Relaxed point defects in IrGa2Hf6 (I4/mcm)

Each is one defect in a periodic cell, named by the atoms that it adds and removes. Nearby atoms may have rearranged, and its site needn't be the most stable one. Unless it was free, the lattice is the bulk crystal's, which may come from another functional.

One Ga vacancy (Ga15Hf48Ir8), relaxed in r2SCAN:
71
Lattice="3.2699 -3.2699 -8.1976 0 13.0795 0 9.8096 22.8891 8.1976" pbc="T T T"
Ga 3.274 3.271 -6.807
Hf 2.23 1.031 -5.49
Hf 4.311 5.507 -5.492
Hf 2.208 7.647 -5.503
Hf 5.421 8.742 -5.514
Hf 4.331 11.979 -5.508
Hf 5.47 15.261 -5.488
Ir 3.274 9.814 -4.188
Ir 3.27 3.274 -4.098
Ir 6.513 6.521 -4.108
Ir 6.563 13.054 -4.097
Hf 2.203 5.488 -2.707
Hf 4.339 7.606 -2.712
Hf 7.6 8.748 -2.715
Hf 5.468 10.876 -2.716
Hf 2.201 12.016 -2.726
Hf 8.747 12.013 -2.708
Hf 4.332 14.134 -2.709
Hf 7.607 15.287 -2.7
Hf 5.474 17.406 -2.714
Hf 8.758 18.55 -2.713
Ga 3.268 9.812 -1.363
Ga 6.537 13.072 -1.383
Ga 3.267 16.348 -1.383
Ga 9.818 16.351 -1.374
Ga 6.549 19.615 -1.39
Ga 9.804 22.888 -1.374
Hf 0.987 4.254 0.004
Hf 2.258 7.547 -0.015
Hf 5.537 8.798 -0.017
Hf 1.012 10.859 -0.016
Hf 4.249 12.096 -0.011
Hf 2.217 14.091 0.004
Hf 8.798 14.085 0.01
Hf 5.527 15.334 -0.003
Hf 7.555 17.362 0.007
Hf 4.282 18.613 0.001
Hf 10.866 18.61 0.002
Hf 8.827 20.603 0.001
Hf 12.064 21.841 0.005
Hf 7.543 23.899 0.01
Hf 10.822 25.149 0.007
Hf 12.093 28.449 0.008
Ga 3.27 9.808 1.375
Ga 6.528 13.08 1.398
Ga 3.272 16.344 1.38
Ga 9.812 16.352 1.386
Ga 6.546 19.623 1.397
Ga 9.81 22.887 1.381
Hf 4.289 14.114 2.712
Hf 7.618 15.285 2.718
Hf 5.464 17.414 2.716
Hf 8.787 18.581 2.713
Hf 4.328 20.685 2.709
Hf 10.916 20.685 2.693
Hf 7.616 21.829 2.709
Hf 5.465 23.951 2.712
Hf 8.754 25.093 2.707
Hf 10.881 27.238 2.713
Ir 6.533 19.613 4.105
Ir 9.83 22.915 4.097
Ir 6.532 26.159 4.106
Ir 9.799 29.455 4.104
Hf 7.605 17.418 5.488
Hf 8.751 20.677 5.477
Hf 7.592 23.962 5.476
Hf 10.876 25.109 5.472
Hf 8.743 27.222 5.5
Hf 10.87 31.633 5.485
Ga 9.808 22.897 6.792
Ga 9.804 29.43 6.82
